Relaxed structures: Pnma BaSi2O5(100) on P63/mmc MoSe2(0001)

2 cells of BaSi2O5(100) on 7 of MoSe2(0001), with [011] along [5-4-10]; the film is strained by −1.0% and −4.4% in the plane and +2.3% along its normal. The learned potential PET-MAD placed the film on the substrate, for up to three pairs of terminations. DFT then relaxed up to 6 Å on each side of the interface, with the rest of the substrate held and the rest of the film rigid, and the same atoms of each slab alone.

The strained slab of Pnma BaSi2O5(100) alone (12 Ba, 60 O and 24 Si atoms), relaxed in r2SCAN+rVV10:
96
Lattice="-1.655 8.5995 0 -6.6199 -5.733 0 0 0 33.6" pbc="T T F"
Ba -3.595 -0.533 7.282
Ba -7.733 0.9 7.282
O -6.02 -1.322 7.662
O -0.874 0.154 7.66
O -5.012 1.587 7.66
O -3.538 5.844 7.661
O -1.178 2.642 8.645
O -5.316 4.076 8.646
Si -6.787 -1.855 8.937
Si -1.146 1.046 8.936
Si -5.284 2.479 8.936
Si -4.304 5.311 8.937
O -3.558 -2.032 9.487
O -2.638 0.62 9.487
O -6.775 2.053 9.487
O -1.076 5.134 9.486
O -5.959 -2.264 10.287
O -0.241 0.856 10.286
O -4.379 2.289 10.286
O -3.476 4.902 10.287
Si -4.482 -1.837 10.819
Si -3.484 1.04 10.818
Si -7.622 2.473 10.818
Si -2 5.329 10.818
O -4.489 -0.223 11.119
O -2.007 6.943 11.119
O -4.132 -2.625 12.141
O -2.722 1.442 12.141
O -6.859 2.875 12.141
O -1.65 4.541 12.141
Ba -6.861 -3.416 12.754
Ba -4.378 3.75 12.754
Ba -3.378 -0.607 13.928
Ba -7.516 0.827 13.928
O -6.145 -1.393 14.544
O -0.923 0.268 14.546
O -5.061 1.701 14.546
O -3.662 5.773 14.544
O -5.78 -3.792 15.554
O -3.297 3.374 15.554
Si -5.793 -2.183 15.868
Si -0.165 0.684 15.87
Si -4.302 2.117 15.87
Si -3.31 4.983 15.868
O -4.311 -1.757 16.39
O -3.401 0.866 16.391
O -7.538 2.299 16.391
O -1.829 5.41 16.39
O -6.711 -2 17.204
O -1.002 1.112 17.204
O -5.139 2.545 17.204
O -4.228 5.166 17.204
Si -3.475 -2.182 17.725
Si -2.483 0.684 17.727
Si -6.62 2.117 17.727
Si -0.992 4.984 17.725
O -2.47 -0.925 18.041
O -6.608 0.508 18.041
O -4.234 -2.599 19.049
O -2.834 1.474 19.05
O -6.972 2.908 19.05
O -1.752 4.567 19.049
Ba -6.689 -3.472 19.666
Ba -4.206 3.694 19.666
Ba -3.55 -0.55 20.84
Ba -7.687 0.883 20.84
O -6.004 -1.427 21.457
O -0.783 0.234 21.457
O -4.92 1.667 21.457
O -3.521 5.74 21.457
O -1.135 2.63 22.464
O -5.272 4.064 22.464
Si -6.767 -1.83 22.778
Si -1.139 1.019 22.778
Si -5.276 2.453 22.778
Si -4.284 5.337 22.778
O -3.535 -2.022 23.307
O -2.616 0.598 23.31
O -6.753 2.032 23.31
O -1.052 5.145 23.307
O -5.927 -2.237 24.115
O -0.221 0.825 24.113
O -4.359 2.258 24.113
O -3.445 4.929 24.115
Si -4.431 -1.829 24.665
Si -3.442 1.009 24.665
Si -7.579 2.442 24.665
Si -1.948 5.338 24.665
O -4.444 -0.233 24.952
O -1.961 6.933 24.952
O -4.163 -2.719 25.939
O -2.681 1.541 25.941
O -6.819 2.975 25.941
O -1.681 4.447 25.939
Ba -6.878 -3.402 26.336
Ba -4.396 3.765 26.336
